Relaxed structures from a DFT study of the hcp Ru(0001) / 3 atomic planes of Ta-terminated rock-salt TaN(111) / CsCl-type RuAl(110) junction

They can include metastable forms and reference structures, such as a clean host or a free molecule. Learned potentials proposed many of the starting structures, and made any amorphous part.

The stack (Al55N16Ru160Ta32), relaxed in r2SCAN under constraints:
263
Lattice="12.5244 0 0 -5.9106 10.8352 0 0 0 38" pbc="T T F"
Ru 5.687 0.513 6.5
Ru 3.02 1.029 6.5
Ru 0.353 1.545 6.5
Ru 10.21 2.061 6.5
Ru 7.543 2.577 6.5
Ru 4.876 3.093 6.5
Ru 2.209 3.609 6.5
Ru -0.458 4.125 6.5
Ru 9.4 4.641 6.5
Ru 6.733 5.157 6.5
Ru 4.066 5.672 6.5
Ru 1.398 6.188 6.5
Ru -1.269 6.704 6.5
Ru -3.936 7.22 6.5
Ru 5.922 7.736 6.5
Ru 3.255 8.252 6.5
Ru 0.588 8.768 6.5
Ru -2.08 9.284 6.5
Ru -4.747 9.8 6.5
Ru 5.111 10.316 6.5
Ru 2.444 10.832 6.5
Ru 12.52 0.003 8.619
Ru 9.853 0.519 8.619
Ru 7.186 1.035 8.619
Ru 4.518 1.551 8.619
Ru 1.851 2.067 8.619
Ru -0.816 2.583 8.619
Ru 9.042 3.099 8.619
Ru 6.375 3.615 8.619
Ru 3.708 4.131 8.619
Ru 1.041 4.647 8.619
Ru -1.627 5.163 8.619
Ru 8.231 5.679 8.619
Ru 5.564 6.195 8.619
Ru 2.897 6.711 8.619
Ru 0.23 7.227 8.619
Ru -2.437 7.742 8.619
Ru 7.42 8.258 8.619
Ru 4.753 8.774 8.619
Ru 2.086 9.29 8.619
Ru -0.581 9.806 8.619
Ru -3.248 10.322 8.619
Ru 8.338 0.004 10.71
Ru 5.678 0.518 10.748
Ru 3.032 1.025 10.75
Ru 0.381 1.557 10.719
Ru 10.242 2.088 10.714
Ru 7.556 2.591 10.744
Ru -0.439 4.138 10.738
Ru 9.417 4.646 10.743
Ru 6.738 5.145 10.744
Ru 1.392 6.197 10.744
Ru -1.264 6.708 10.75
Ru -3.927 7.203 10.741
Ru 5.927 7.711 10.715
Ru 3.221 8.249 10.711
Ru 0.566 8.772 10.741
Ru -2.086 9.275 10.749
Ru -4.732 9.774 10.719
Ru 5.114 10.31 10.69
Ru 4.881 3.093 10.769
Ru 2.22 3.614 10.752
Ru 4.055 5.667 10.75
Ru 9.866 0.55 12.729
Ru 4.709 8.743 12.728
Ru -5.888 10.812 12.749
Ru 7.21 1.067 12.837
Ru -0.748 2.603 12.82
Ru 9.094 3.109 12.836
Ru 5.544 6.18 12.847
Ru 2.868 6.741 12.845
Ru 7.408 8.2 12.822
Ru 2.043 9.33 12.803
Ru 4.535 1.558 12.885
Ru 1.878 2.044 12.865
Ru 6.383 3.622 12.879
Ru 3.706 4.129 12.891
Ru 1.059 4.669 12.882
Ru -1.591 5.17 12.879
Ru 8.249 5.654 12.877
Ru 0.213 7.25 12.878
Ru -2.446 7.716 12.881
Ru -0.614 9.813 12.879
Ru -3.268 10.285 12.856
Ru 5.099 10.278 14.69
Ru 8.479 0.127 14.911
Ru 10.377 1.975 14.911
Ru 5.763 7.738 14.926
Ru 3.226 8.367 14.894
Ru -4.874 9.698 14.932
Ru 5.793 0.603 15.009
Ru 3.074 0.994 15.042
Ru 0.42 1.391 14.954
Ru 7.602 2.603 15.004
Ru 2.239 3.532 15.035
Ru -0.35 4.109 15.037
Ru 9.491 4.562 15.029
Ru 6.66 5.165 15.01
Ru 4.011 5.699 15.025
Ru 1.429 6.288 15.041
Ru 0.545 8.858 15.038
Ru 4.881 3.099 15.106
Ru -1.254 6.717 15.106
Ru 8.558 7.139 15.052
Ru -2.197 9.248 15.055
Ta 9.455 2.307 17.149
Ta -1.041 10.285 17.15
Ta 5.231 10.491 17.111
Ta 0.077 2.345 17.212
Ta 6.415 2.25 17.236
Ta 1.802 4.916 17.203
Ta -1.321 4.997 17.227
Ta 8.146 5.05 17.159
Ta 3.529 7.539 17.229
Ta 0.37 7.58 17.246
Ta 6.859 7.784 17.152
Ta 1.993 10.173 17.166
Ta -4.119 10.473 17.187
Ta 3.343 2.287 17.282
Ta 5.038 4.975 17.26
Ta -2.66 7.711 17.255
N 7.929 1.201 18.349
N 5.219 6.846 18.35
N 3.683 9.462 18.301
N 4.863 1.258 18.39
N 1.662 1.457 18.431
N 3.423 4.086 18.431
N 9.567 4.053 18.438
N 6.765 9.594 18.389
N 11.128 1.376 18.496
N 6.615 4.085 18.455
N 1.988 6.744 18.534
N 8.22 6.832 18.486
N -2.616 9.566 18.528
N 0.15 4.024 18.555
N -1.171 6.707 18.581
N 0.47 9.439 18.559
Ta 9.521 0.379 19.578
Ta 5.014 3.119 19.634
Ta -2.853 5.87 19.619
Ta 5.246 8.643 19.566
Ta 3.266 0.576 19.681
Ta 8.045 3.026 19.669
Ta -1.521 3.157 19.745
Ta 1.821 3.226 19.742
Ta 0.473 5.833 19.731
Ta 3.647 5.822 19.716
Ta 6.614 5.884 19.687
Ta -1.119 8.475 19.683
Ta -4.176 8.642 19.727
Ta 2.136 8.59 19.706
Ta 6.369 0.444 19.762
Ta 0.236 0.473 19.752
Ru 4.301 9.92 21.732
Ru 4.619 1.019 21.827
Ru 8.756 4.082 21.8
Ru 5.756 4.974 21.843
Ru -2.599 7.964 21.808
Ru 6.983 8.876 21.835
Ru 7.555 0.087 21.879
Ru 1.789 1.912 21.886
Ru 0.21 7.109 21.861
Ru -0.856 2.917 22.021
Ru 2.85 6.037 21.982
Al 9.501 1.653 22.088
Al 6.615 2.541 22.067
Al 3.736 3.496 22.084
Al -1.683 5.472 22.105
Al 7.929 6.463 22.113
Al 4.988 7.371 22.082
Al -3.449 10.327 22.121
Al 0.992 4.487 22.189
Al -0.483 9.513 22.178
Al 12.256 0.478 22.346
Al 2.277 8.489 22.342
Al 6.007 0.587 24.144
Al 3.191 1.527 24.14
Ru 8.046 2.062 24.109
Ru 5.218 3.015 24.131
Al 10.087 3.526 24.147
Al 7.262 4.505 24.107
Ru -3.2 5.977 24.142
Ru 6.476 6.946 24.112
Al -1.184 7.471 24.145
Al -3.996 8.399 24.13
Ru -1.963 9.918 24.137
Ru 1.162 -0.001 24.234
Ru 10.827 1.054 24.193
Ru 2.416 3.99 24.155
Ru -0.402 4.999 24.168
Al 4.44 5.467 24.152
Al 1.594 6.497 24.24
Ru 3.693 7.925 24.199
Ru 0.849 8.981 24.231
Al 5.696 9.406 24.185
Al 2.922 10.416 24.198
Al 0.418 2.484 24.255
Ru 7.401 0.08 26.295
Al -0.271 0.557 26.322
Ru 4.596 1.06 26.284
Al 9.43 1.555 26.304
Ru 1.794 2.016 26.305
Al 6.639 2.533 26.277
Ru -1.043 3.022 26.293
Al 3.819 3.512 26.293
Ru 8.669 4.015 26.276
Al 1.006 4.493 26.305
Ru 5.861 4.979 26.277
Al -1.811 5.481 26.302
Ru 3.048 5.968 26.296
Al 7.89 6.463 26.276
Ru 0.215 6.972 26.303
Al 5.101 7.437 26.307
Ru -2.59 7.938 26.286
Al 2.273 8.436 26.325
Ru 7.131 8.916 26.294
Al -0.568 9.438 26.316
Ru 4.311 9.909 26.301
Al -3.334 10.392 26.324
Ru 1.144 0.063 28.409
Al 5.999 0.556 28.409
Ru 10.854 1.048 28.409
Al 3.185 1.541 28.409
Ru 8.039 2.033 28.409
Al 0.37 2.526 28.409
Ru 5.225 3.018 28.409
Al 10.08 3.511 28.409
Ru 2.41 4.003 28.409
Al 7.265 4.496 28.409
Ru -0.404 4.989 28.409
Al 4.451 5.481 28.409
Ru -3.219 5.974 28.409
Al 1.636 6.466 28.409
Ru 6.491 6.959 28.409
Al -1.178 7.451 28.409
Ru 3.677 7.944 28.409
Al -3.993 8.436 28.409
Ru 0.862 8.929 28.409
Al 5.717 9.421 28.409
Ru -1.952 9.914 28.409
Al 2.903 10.406 28.409
Ru 7.406 0.063 30.531
Al -0.263 0.556 30.531
Ru 4.592 1.048 30.531
Al 9.447 1.541 30.531
Ru 1.777 2.033 30.531
Al 6.632 2.526 30.531
Ru -1.037 3.018 30.531
Al 3.818 3.511 30.531
Ru 8.673 4.003 30.531
Al 1.003 4.496 30.531
Ru 5.858 4.989 30.531
Al -1.811 5.481 30.531
Ru 3.044 5.974 30.531
Al 7.899 6.466 30.531
Ru 0.229 6.959 30.531
Al 5.084 7.451 30.531
Ru -2.585 7.944 30.531
Al 2.27 8.436 30.531
Ru 7.125 8.929 30.531
Al -0.545 9.421 30.531
Ru 4.31 9.914 30.531
Al -3.359 10.406 30.531

The stack (Al55N16Ru160Ta32), relaxed in r2SCAN under constraints:
263
Lattice="12.5244 0 0 -5.9106 10.8352 0 0 0 38" pbc="T T F"
Ru 5.687 0.513 6.5
Ru 3.02 1.029 6.5
Ru 0.353 1.545 6.5
Ru 10.21 2.061 6.5
Ru 7.543 2.577 6.5
Ru 4.876 3.093 6.5
Ru 2.209 3.609 6.5
Ru -0.458 4.125 6.5
Ru 9.4 4.641 6.5
Ru 6.733 5.157 6.5
Ru 4.066 5.672 6.5
Ru 1.398 6.188 6.5
Ru -1.269 6.704 6.5
Ru -3.936 7.22 6.5
Ru 5.922 7.736 6.5
Ru 3.255 8.252 6.5
Ru 0.588 8.768 6.5
Ru -2.08 9.284 6.5
Ru -4.747 9.8 6.5
Ru 5.111 10.316 6.5
Ru 2.444 10.832 6.5
Ru 12.52 0.003 8.619
Ru 9.853 0.519 8.619
Ru 7.186 1.035 8.619
Ru 4.518 1.551 8.619
Ru 1.851 2.067 8.619
Ru -0.816 2.583 8.619
Ru 9.042 3.099 8.619
Ru 6.375 3.615 8.619
Ru 3.708 4.131 8.619
Ru 1.041 4.647 8.619
Ru -1.627 5.163 8.619
Ru 8.231 5.679 8.619
Ru 5.564 6.195 8.619
Ru 2.897 6.711 8.619
Ru 0.23 7.227 8.619
Ru -2.437 7.742 8.619
Ru 7.42 8.258 8.619
Ru 4.753 8.774 8.619
Ru 2.086 9.29 8.619
Ru -0.581 9.806 8.619
Ru -3.248 10.322 8.619
Ru 3.041 1.041 10.732
Ru 0.375 1.556 10.74
Ru 10.22 2.057 10.744
Ru 4.873 3.1 10.745
Ru -0.447 4.115 10.743
Ru 9.408 4.619 10.722
Ru 6.704 5.151 10.72
Ru 4.043 5.677 10.737
Ru -1.26 6.684 10.731
Ru 8.591 7.208 10.697
Ru 5.899 7.741 10.705
Ru 3.239 8.258 10.743
Ru 0.592 8.761 10.746
Ru -2.059 9.278 10.724
Ru -4.721 9.82 10.708
Ru 5.121 10.334 10.732
Ru 5.698 0.517 10.755
Ru 7.54 2.569 10.755
Ru 2.217 3.615 10.752
Ru 1.392 6.183 10.752
Ru 2.444 10.833 10.759
Ru 7.418 8.269 12.723
Ru 0.044 0.02 12.814
Ru 6.358 3.629 12.849
Ru -1.631 5.118 12.845
Ru 8.194 5.648 12.755
Ru 5.513 6.228 12.802
Ru -2.432 7.693 12.788
Ru 4.751 8.816 12.81
Ru -3.194 10.326 12.808
Ru 9.873 0.534 12.868
Ru 7.192 1.035 12.886
Ru 4.535 1.557 12.883
Ru 1.899 2.077 12.869
Ru -0.784 2.569 12.869
Ru 9.032 3.088 12.854
Ru 3.698 4.164 12.873
Ru 1.046 4.637 12.883
Ru 2.869 6.728 12.876
Ru 0.209 7.183 12.864
Ru 2.094 9.295 12.883
Ru -0.564 9.779 12.858
Ru 8.519 7.175 14.765
Ru 6.688 5.238 14.902
Ru 5.966 7.843 14.852
Ru -2.055 9.173 14.933
Ru -4.639 9.712 14.85
Ru 8.405 0.047 15.049
Ru 5.722 0.435 15.045
Ru 3.119 0.957 15.02
Ru 0.491 1.46 15.004
Ru 10.186 2.073 15.019
Ru 4.902 3.139 15.018
Ru -0.446 4.048 15.043
Ru 9.247 4.636 14.952
Ru 4.055 5.779 15.04
Ru -1.386 6.603 15
Ru 0.592 8.749 15.009
Ru 5.204 10.372 14.972
Ru 7.492 2.588 15.057
Ru 2.257 3.629 15.099
Ru 1.323 6.169 15.096
Ru 3.324 8.369 15.057
Ta -0.735 1.915 17.14
Ta -2.048 4.655 17.139
Ta -3.388 7.448 17.117
Ta 2.336 1.929 17.248
Ta 5.519 1.857 17.207
Ta 8.677 1.885 17.229
Ta 7.274 4.519 17.226
Ta 0.974 4.587 17.238
Ta 5.726 7.069 17.175
Ta 2.627 7.191 17.195
Ta -0.374 7.363 17.21
Ta 4.234 9.933 17.249
Ta 1.214 9.962 17.224
Ta -5.285 10.144 17.172
Ta -2.014 10.109 17.237
Ta 4.051 4.49 17.253
N 7.484 6.466 18.202
N 5.823 8.977 18.323
N 7.09 0.94 18.395
N 10.192 0.906 18.409
N 8.903 3.757 18.426
N -2.06 6.444 18.418
N -3.61 9.203 18.366
N 3.922 1.075 18.504
N -0.694 3.665 18.456
N 5.684 3.67 18.474
N 4.169 6.356 18.542
N 2.704 9.044 18.533
N -0.427 9.215 18.457
N 0.871 1.012 18.577
N 2.392 3.604 18.59
N 1.082 6.333 18.57
Ta 7.439 8.227 19.541
Ta 7.289 2.752 19.627
Ta -0.604 5.509 19.606
Ta 8.837 5.556 19.647
Ta 5.848 10.831 19.612
Ta 5.515 0.19 19.688
Ta 10.287 2.686 19.681
Ta 2.672 5.438 19.747
Ta 5.893 5.496 19.663
Ta 1.087 8.122 19.672
Ta -1.938 8.233 19.718
Ta 4.309 8.212 19.711
Ta 2.47 0.054 19.763
Ta 8.613 0.061 19.783
Ta 0.709 2.795 19.806
Ta 4.079 2.84 19.752
Ru 6.584 9.49 21.734
Ru 6.893 0.571 21.839
Ru -1.465 3.638 21.84
Ru 8.068 4.496 21.793
Ru -0.328 7.528 21.805
Ru -3.267 8.445 21.836
Ru 4.066 1.476 21.88
Ru 2.491 6.671 21.885
Ru 3.912 10.468 21.886
Ru 1.423 2.478 22.046
Ru 5.139 5.57 21.953
Al 7.276 6.912 22.044
Al 11.771 1.213 22.107
Al 8.906 2.082 22.077
Al 6.022 3.047 22.099
Al 0.6 5.041 22.085
Al -2.322 6.018 22.092
Al -1.168 9.888 22.117
Al 3.262 4.059 22.199
Al 1.804 9.064 22.179
Al 4.574 8.029 22.337
Al 2.012 0.04 22.355
Al 8.289 0.138 24.149
Al 5.469 1.083 24.143
Ru 10.328 1.614 24.122
Ru 7.501 2.566 24.132
Al 9.542 4.06 24.107
Al 6.729 5.013 24.126
Ru -0.92 5.538 24.138
Ru 8.756 6.5 24.099
Al 1.095 7.03 24.148
Al -1.719 7.957 24.124
Ru 0.319 9.473 24.135
Ru 0.585 0.612 24.203
Al -0.157 3.086 24.162
Ru 4.694 3.544 24.162
Ru 1.873 4.562 24.172
Al 3.882 6.05 24.226
Ru 5.985 7.472 24.186
Ru 3.136 8.533 24.233
Al -4.545 8.962 24.186
Al 5.207 9.967 24.195
Ru -2.465 10.393 24.232
Al 2.7 2.041 24.264
Al 2.014 0.109 26.323
Ru 6.877 0.613 26.286
Al 11.713 1.11 26.309
Ru 4.077 1.572 26.309
Al 8.919 2.088 26.281
Ru 1.24 2.577 26.297
Al 6.103 3.066 26.294
Ru -1.576 3.572 26.278
Al 3.287 4.05 26.306
Ru 8.141 4.535 26.272
Al 0.468 5.039 26.302
Ru 5.333 5.521 26.289
Al -2.354 6.018 26.271
Ru 2.501 6.528 26.301
Al 7.384 6.99 26.303
Ru -0.31 7.494 26.286
Al 4.561 7.987 26.321
Ru -3.111 8.468 26.292
Al 1.714 8.992 26.316
Ru 6.594 9.462 26.3
Al -1.054 9.947 26.323
Ru 3.774 10.467 26.297
Al 8.281 0.11 28.409
Ru 0.612 0.603 28.409
Al 5.467 1.095 28.409
Ru 10.322 1.588 28.409
Al 2.652 2.08 28.409
Ru 7.507 2.573 28.409
Al -0.162 3.065 28.409
Ru 4.693 3.558 28.409
Al 9.548 4.05 28.409
Ru 1.878 4.543 28.409
Al 6.733 5.035 28.409
Ru -0.936 5.528 28.409
Al 3.919 6.02 28.409
Ru 8.774 6.513 28.409
Al 1.104 7.005 28.409
Ru 5.959 7.498 28.409
Al -1.71 7.99 28.409
Ru 3.145 8.483 28.409
Al -4.525 8.975 28.409
Ru 0.33 9.468 28.409
Al 5.185 9.96 28.409
Ru -2.484 10.453 28.409
Al 2.019 0.11 30.531
Ru 6.874 0.603 30.531
Al 11.729 1.095 30.531
Ru 4.06 1.588 30.531
Al 8.915 2.08 30.531
Ru 1.245 2.573 30.531
Al 6.1 3.065 30.531
Ru -1.569 3.558 30.531
Al 3.286 4.05 30.531
Ru 8.14 4.543 30.531
Al 0.471 5.035 30.531
Ru 5.326 5.528 30.531
Al -2.343 6.02 30.531
Ru 2.512 6.513 30.531
Al 7.366 7.005 30.531
Ru -0.303 7.498 30.531
Al 4.552 7.99 30.531
Ru -3.117 8.483 30.531
Al 1.737 8.975 30.531
Ru 6.592 9.468 30.531
Al -1.077 9.96 30.531
Ru 3.778 10.453 30.531

The stack (Al55N16Ru160Ta32), relaxed in r2SCAN under constraints:
263
Lattice="12.5244 0 0 -5.9106 10.8352 0 0 0 38" pbc="T T F"
Ru 5.687 0.513 6.5
Ru 3.02 1.029 6.5
Ru 0.353 1.545 6.5
Ru 10.21 2.061 6.5
Ru 7.543 2.577 6.5
Ru 4.876 3.093 6.5
Ru 2.209 3.609 6.5
Ru -0.458 4.125 6.5
Ru 9.4 4.641 6.5
Ru 6.733 5.157 6.5
Ru 4.066 5.672 6.5
Ru 1.398 6.188 6.5
Ru -1.269 6.704 6.5
Ru -3.936 7.22 6.5
Ru 5.922 7.736 6.5
Ru 3.255 8.252 6.5
Ru 0.588 8.768 6.5
Ru -2.08 9.284 6.5
Ru -4.747 9.8 6.5
Ru 5.111 10.316 6.5
Ru 2.444 10.832 6.5
Ru 12.52 0.003 8.619
Ru 9.853 0.519 8.619
Ru 7.186 1.035 8.619
Ru 4.518 1.551 8.619
Ru 1.851 2.067 8.619
Ru -0.816 2.583 8.619
Ru 9.042 3.099 8.619
Ru 6.375 3.615 8.619
Ru 3.708 4.131 8.619
Ru 1.041 4.647 8.619
Ru -1.627 5.163 8.619
Ru 8.231 5.679 8.619
Ru 5.564 6.195 8.619
Ru 2.897 6.711 8.619
Ru 0.23 7.227 8.619
Ru -2.437 7.742 8.619
Ru 7.42 8.258 8.619
Ru 4.753 8.774 8.619
Ru 2.086 9.29 8.619
Ru -0.581 9.806 8.619
Ru -3.248 10.322 8.619
Ru 3.033 1.036 10.747
Ru 0.374 1.558 10.74
Ru 10.226 2.059 10.743
Ru 7.544 2.561 10.747
Ru 4.862 3.09 10.745
Ru 2.206 3.62 10.749
Ru -0.452 4.124 10.747
Ru 9.409 4.62 10.73
Ru 6.726 5.135 10.713
Ru 4.032 5.673 10.718
Ru 1.382 6.193 10.747
Ru -1.27 6.694 10.748
Ru -3.922 7.196 10.709
Ru 5.922 7.737 10.688
Ru 3.237 8.258 10.724
Ru -2.063 9.279 10.747
Ru -4.718 9.815 10.714
Ru 5.136 10.343 10.717
Ru 8.36 0.004 10.751
Ru 5.69 0.515 10.765
Ru 0.584 8.772 10.752
Ru 5.516 6.189 12.74
Ru 7.45 8.238 12.727
Ru 4.769 8.817 12.744
Ru 0.056 0.019 12.812
Ru 6.343 3.607 12.838
Ru 8.212 5.616 12.792
Ru 2.863 6.746 12.836
Ru -2.452 7.698 12.848
Ru 9.897 0.523 12.854
Ru 7.185 1.036 12.883
Ru 4.517 1.551 12.895
Ru 1.881 2.093 12.881
Ru -0.78 2.585 12.87
Ru 9.048 3.065 12.86
Ru 3.682 4.168 12.852
Ru 1.029 4.666 12.884
Ru -1.639 5.128 12.868
Ru 0.206 7.221 12.881
Ru 2.109 9.316 12.862
Ru -0.559 9.807 12.888
Ru -3.217 10.31 12.857
Ru 5.939 7.734 14.702
Ru 6.601 5.182 14.898
Ru 8.478 7.111 14.881
Ru -4.669 9.643 14.921
Ru 5.249 10.265 14.921
Ru 8.396 0.04 15.035
Ru 3.059 0.953 15.048
Ru 0.468 1.523 15.014
Ru 10.28 1.996 15.021
Ru 7.439 2.594 15.023
Ru 4.838 3.123 15.01
Ru 9.313 4.545 14.998
Ru 4.057 5.817 14.959
Ru -1.385 6.645 15.041
Ru 3.393 8.398 14.98
Ru 0.666 8.835 15.031
Ru -2.016 9.23 15.017
Ru 5.693 0.499 15.102
Ru 2.243 3.707 15.067
Ru -0.454 4.108 15.087
Ru 1.348 6.251 15.06
Ta 8.839 2.3 17.136
Ta 5.834 7.657 17.144
Ta -0.601 2.295 17.18
Ta 2.462 2.258 17.234
Ta 4.191 4.799 17.233
Ta -1.977 5.03 17.196
Ta 7.545 5.045 17.163
Ta 2.727 7.482 17.181
Ta -0.312 7.666 17.172
Ta -3.352 7.799 17.16
Ta 4.267 10.395 17.214
Ta -5.114 10.51 17.17
Ta 5.692 2.24 17.271
Ta 1.058 4.901 17.257
Ta 1.272 10.333 17.259
Ta -1.877 10.431 17.267
N 5.915 4.099 18.337
N 7.483 6.874 18.297
N 5.901 9.443 18.348
N 7.25 1.315 18.4
N 10.285 1.297 18.437
N 4.387 6.752 18.441
N -3.501 9.575 18.402
N 4.062 1.427 18.487
N -0.598 4.039 18.487
N 8.977 4.093 18.493
N -1.965 6.851 18.459
N 2.824 9.388 18.471
N -0.311 9.503 18.474
N 0.991 1.381 18.62
N 2.521 3.948 18.606
N 1.153 6.67 18.551
Ta 11.855 0.392 19.616
Ta 7.366 3.122 19.627
Ta -0.518 5.887 19.617
Ta 7.53 8.637 19.571
Ta 5.645 0.52 19.704
Ta 10.38 3.038 19.698
Ta 4.249 3.214 19.734
Ta 2.862 5.831 19.669
Ta 5.989 5.836 19.652
Ta 8.932 5.935 19.669
Ta 1.251 8.434 19.668
Ta 4.409 8.579 19.717
Ta 2.618 0.418 19.777
Ta 8.692 0.433 19.784
Ta 0.822 3.169 19.817
Ta -1.827 8.62 19.763
Ru 6.607 9.916 21.745
Ru -1.45 4.101 21.827
Ru 8.074 4.966 21.821
Ru 2.508 7.127 21.829
Ru -0.289 7.984 21.814
Ru -3.235 8.88 21.846
Ru 9.857 0.075 21.908
Ru 6.922 1.053 21.857
Ru 4.068 1.93 21.86
Ru 5.143 6.031 21.924
Al -0.739 1.661 22.101
Al 8.935 2.545 22.076
Ru 1.406 2.941 22.103
Al 6.047 3.507 22.083
Al 0.624 5.494 22.112
Al -2.289 6.475 22.11
Al 7.291 7.361 22.069
Al -1.158 10.349 22.133
Al 3.279 4.493 22.166
Al 1.803 9.534 22.163
Al 2.012 0.492 22.349
Al 4.585 8.478 22.344
Al 5.483 1.542 24.143
Ru 10.345 2.064 24.124
Ru 7.52 3.027 24.136
Ru 4.709 4.003 24.145
Al 9.567 4.512 24.11
Al 6.739 5.469 24.138
Ru -0.899 5.997 24.149
Ru -3.749 6.948 24.11
Al 1.121 7.482 24.145
Al -1.702 8.412 24.13
Ru 0.335 9.928 24.137
Ru 3.457 0.011 24.234
Al 8.307 0.59 24.155
Ru 0.596 1.055 24.21
Al -0.149 3.542 24.173
Ru 1.9 5.015 24.17
Al 3.899 6.502 24.225
Ru 5.997 7.92 24.195
Ru 3.146 8.981 24.22
Al -4.527 9.409 24.187
Al 5.22 10.412 24.209
Al 2.724 2.487 24.269
Ru 9.701 0.083 26.3
Al 2.03 0.561 26.326
Ru 6.893 1.066 26.287
Al -0.796 1.561 26.313
Ru 4.096 2.023 26.31
Al 8.937 2.538 26.283
Ru 1.258 3.028 26.297
Al 6.116 3.52 26.291
Ru -1.559 4.025 26.282
Al 3.307 4.499 26.306
Ru 8.16 4.986 26.278
Al 0.488 5.489 26.305
Ru 5.348 5.973 26.294
Al -2.336 6.471 26.279
Ru 2.517 6.976 26.304
Al 7.402 7.44 26.308
Ru -0.29 7.947 26.288
Al 4.57 8.44 26.321
Ru -3.094 8.921 26.296
Al 1.735 9.443 26.315
Ru 6.611 9.909 26.305
Al -1.037 10.4 26.324
Ru 3.443 0.069 28.411
Al 8.298 0.562 28.411
Ru 0.629 1.054 28.411
Al 5.484 1.547 28.411
Ru 10.339 2.039 28.411
Al 2.669 2.532 28.411
Ru 7.524 3.024 28.411
Al -0.145 3.517 28.411
Ru 4.71 4.009 28.411
Al 9.565 4.502 28.411
Ru 1.895 4.994 28.411
Al 6.75 5.487 28.411
Ru -0.919 5.979 28.411
Al 3.936 6.472 28.411
Ru -3.734 6.964 28.411
Al 1.121 7.457 28.411
Ru 5.976 7.95 28.411
Al -1.693 8.442 28.411
Ru 3.162 8.935 28.411
Al -4.508 9.427 28.411
Ru 0.347 9.92 28.411
Al 5.202 10.412 28.411
Ru 9.705 0.069 30.533
Al 2.036 0.562 30.533
Ru 6.891 1.054 30.533
Al -0.778 1.547 30.533
Ru 4.077 2.039 30.533
Al 8.931 2.532 30.533
Ru 1.262 3.024 30.533
Al 6.117 3.517 30.533
Ru -1.552 4.009 30.533
Al 3.302 4.502 30.533
Ru 8.157 4.994 30.533
Al 0.488 5.487 30.533
Ru 5.343 5.979 30.533
Al -2.326 6.472 30.533
Ru 2.528 6.964 30.533
Al 7.383 7.457 30.533
Ru -0.286 7.95 30.533
Al 4.569 8.442 30.533
Ru -3.101 8.935 30.533
Al 1.754 9.427 30.533
Ru 6.609 9.92 30.533
Al -1.06 10.412 30.533
